Relaxed structures from a DFT study of La on Si's site in a stack of amorphous SiO2 between Mo(110) electrodes with 1.8 more O per nm²

They can include metastable forms and reference structures, such as a clean host or a free molecule. Learned potentials proposed many of the starting structures, and made any amorphous part.

A periodic cell (Mo80O88Si42), relaxed in HSE06:
210
Lattice="10.3305 0 0 -0.961 10.8722 0 0.6395 -0.0669 28.3016" pbc="T T T"
Mo 0.244 2.464 0.023
Mo 8.176 0.465 0.138
Mo 2.975 1.759 0.111
Mo 8.015 3.108 0.062
Mo 5.337 3.791 0.073
Mo 2.776 4.321 0.087
Mo 7.75 5.899 0.123
Mo 5.123 6.464 0.057
Mo 2.438 7.195 0.064
Mo -0.083 7.794 0.105
Mo 7.388 8.567 0.067
Mo -0.442 10.688 0.064
Mo 2.103 9.874 0.184
Mo 4.398 0.004 2.152
Mo 9.379 1.396 2.199
Mo 6.742 2.111 2.214
Mo 4.158 2.739 2.236
Mo 1.458 3.439 2.203
Mo 9.154 4.118 2.218
Mo 6.529 4.798 2.21
Mo 3.883 5.481 2.171
Mo 1.225 6.142 2.236
Mo 8.918 6.817 2.192
Mo 6.238 7.527 2.168
Mo 3.638 8.176 2.215
Mo 0.996 8.89 2.224
Mo 8.69 9.537 2.177
Mo 6.03 10.265 2.188
Mo 1.676 0.739 2.251
Mo 8.19 0.391 4.402
Mo 5.568 1.058 4.426
Mo 2.916 1.724 4.405
Mo 7.97 3.096 4.416
Mo 5.314 3.782 4.421
Mo 2.672 4.447 4.415
Mo 0.031 5.151 4.442
Mo 7.711 5.816 4.421
Mo 5.058 6.498 4.421
Mo 2.432 7.176 4.419
Mo -0.211 7.856 4.428
Mo 7.469 8.546 4.405
Mo 4.83 9.217 4.392
Mo 2.193 9.897 4.429
Mo -0.458 10.594 4.428
Mo 0.253 2.443 4.453
Mo 4.379 0.052 6.564
Mo 6.729 2.085 6.645
Mo 1.473 3.442 6.63
Mo 6.511 4.769 6.627
Mo 3.84 5.485 6.611
Mo 8.9 6.869 6.635
Mo 6.26 7.528 6.567
Mo 0.98 8.865 6.609
Mo 8.657 9.572 6.637
Mo 6.045 10.209 6.641
Mo 1.688 0.728 6.663
Mo 9.392 1.424 6.669
Mo 4.077 2.758 6.654
Mo 9.129 4.132 6.682
Mo 1.226 6.144 6.687
Mo 3.616 8.184 6.66
Mo 5.536 0.989 8.671
Mo 2.969 1.647 8.723
Mo -0.071 5.055 8.749
Mo 7.654 6.003 8.732
Mo 5.098 6.454 8.671
Mo 4.807 9.299 8.72
Mo 2.184 9.871 8.728
Mo 8.225 0.547 8.773
Mo 2.507 7.234 8.847
Mo -0.232 7.994 8.751
Mo -0.413 10.467 8.822
Mo 0.192 2.572 8.861
Mo 7.85 2.992 8.874
Mo 5.221 3.942 8.893
Mo 2.62 4.339 8.888
Mo 7.416 8.488 8.879
O 1.858 2.751 9.96
O 9.792 0.754 10.312
O 9.073 5.875 10.297
O 4.057 6.953 10.434
O 6.624 3.485 10.51
O 6.993 8.678 10.764
Si 1.212 9.115 10.771
Si 4.249 5.354 10.864
O 0.355 7.672 10.981
O 2.698 5.012 11.354
Si 9.652 6.567 11.659
Si 9.746 0.726 11.955
Si 6.575 4.09 12.02
O 5.295 5.077 12.128
Si 7.537 8.736 12.271
O 1.416 9.556 12.312
O 8.105 4.628 12.439
O 0.287 5.478 12.402
O 0.883 0.905 12.542
O 8.948 2.014 12.505
O 8.577 7.471 12.497
O 8.246 10.183 12.488
Si 1.755 4.821 12.649
O 1.797 3.257 13.058
O 3.887 9.899 13.096
O 6.704 2.972 13.233
Si 8.337 3.248 13.346
O 6.318 8.716 13.349
Si 2.328 10.117 13.5
Si 1.677 1.751 13.643
O 3 0.824 13.84
O 2.397 5.625 13.876
Si 5.075 9.419 14.097
O 9.171 3.517 14.703
O 1.996 9.189 14.797
O 5.496 10.774 14.881
O 0.911 1.933 15.071
O 4.426 8.358 15.14
O 5.494 2.4 15.484
Si 2.413 5.324 15.458
Si 0.079 3.167 15.74
O 3.785 4.513 15.757
Si 2.943 8.324 15.799
O 1.092 4.447 15.895
Si 6.324 1.078 15.953
O 2.427 6.812 16.095
O 7.834 1.449 16.364
Si 4.97 3.635 16.395
O 6.293 4.506 16.811
O 9.822 2.711 17.202
O 2.923 9.098 17.215
O 5.591 0.619 17.318
O 5.237 6.826 17.417
Si 8.766 1.537 17.673
O 4.354 2.986 17.742
O 9.527 0.142 17.92
Si 6.402 5.727 17.865
O 0.456 9.691 17.857
O 3.18 0.707 18.147
O 7.951 6.183 18.081
Si 1.997 9.978 18.186
Si 4.58 1.483 18.259
Si 9.473 9.985 18.743
O 2.907 6.168 18.943
Si 4.466 6.626 18.868
O 8.741 8.553 18.902
O 7.862 1.74 19.03
O 0.191 6.557 19.107
Si 8.932 6.966 19.144
O 5.588 5.478 19.294
O 5.273 1.556 19.714
O 4.672 7.992 19.657
O 2.356 9.585 19.686
Si 1.591 6.268 19.921
Si 6.782 1.106 20.094
O 5.807 10.353 20.145
O -0.441 10.631 20.176
O 8.37 6.641 20.618
O 1.42 4.896 20.755
Si 5.201 8.999 20.785
O 1.932 7.41 21.013
Si 2.361 8.963 21.155
O 7.093 1.637 21.579
O 6.427 8.298 21.555
O 3.873 9.207 21.722
Si 7.394 7.026 21.825
Si -0.155 10.485 21.769
O 1.216 9.669 22.037
O 6.494 5.771 22.224
Si 1.293 4.34 22.261
O 8.844 9.755 22.332
O 10.3 3.4 22.366
O 1.016 1.006 22.552
O 2.545 3.355 22.65
Si 7.41 1.532 23.145
O 8.26 7.398 23.138
Si 10.36 2.055 23.284
O 4.905 4.185 23.291
O 1.264 5.552 23.34
O 8.973 1.239 23.377
Si 5.788 5.476 23.63
Si 8.394 8.921 23.633
O 7.217 2.962 23.831
O 6.497 0.444 23.915
Si 3.585 3.499 23.878
O 4.867 6.682 24.143
O 7.055 9.327 24.443
O 9.666 9.036 24.628
O 4.015 2.21 24.756
O 0.458 2.541 24.772
O 6.869 5.238 24.832
O 4.36 9.093 24.768
Si 1.79 5.611 24.898
Si 5.669 10.053 24.923
O 2.965 4.508 24.971
O 2.47 7.102 25.103
Si 7.238 3.724 25.233
Si 4.046 7.564 25.205
O 0.48 5.057 25.756
O 8.646 3.542 26.019
Si 10.364 3.434 26.099
O 6.034 3.144 26.171
Si 9.766 8.974 26.2
Si 4.511 2.345 26.334
O 5.728 10.447 26.498
O 4.601 7.435 26.769
O 0.907 9.268 26.824
O 9.272 7.56 26.879
O 8.822 10.071 26.988
O 2.474 5.553 27.237
Mo 5.517 9.108 28.164
Mo 6.158 0.861 28.268
Mo 0.776 5.083 28.276
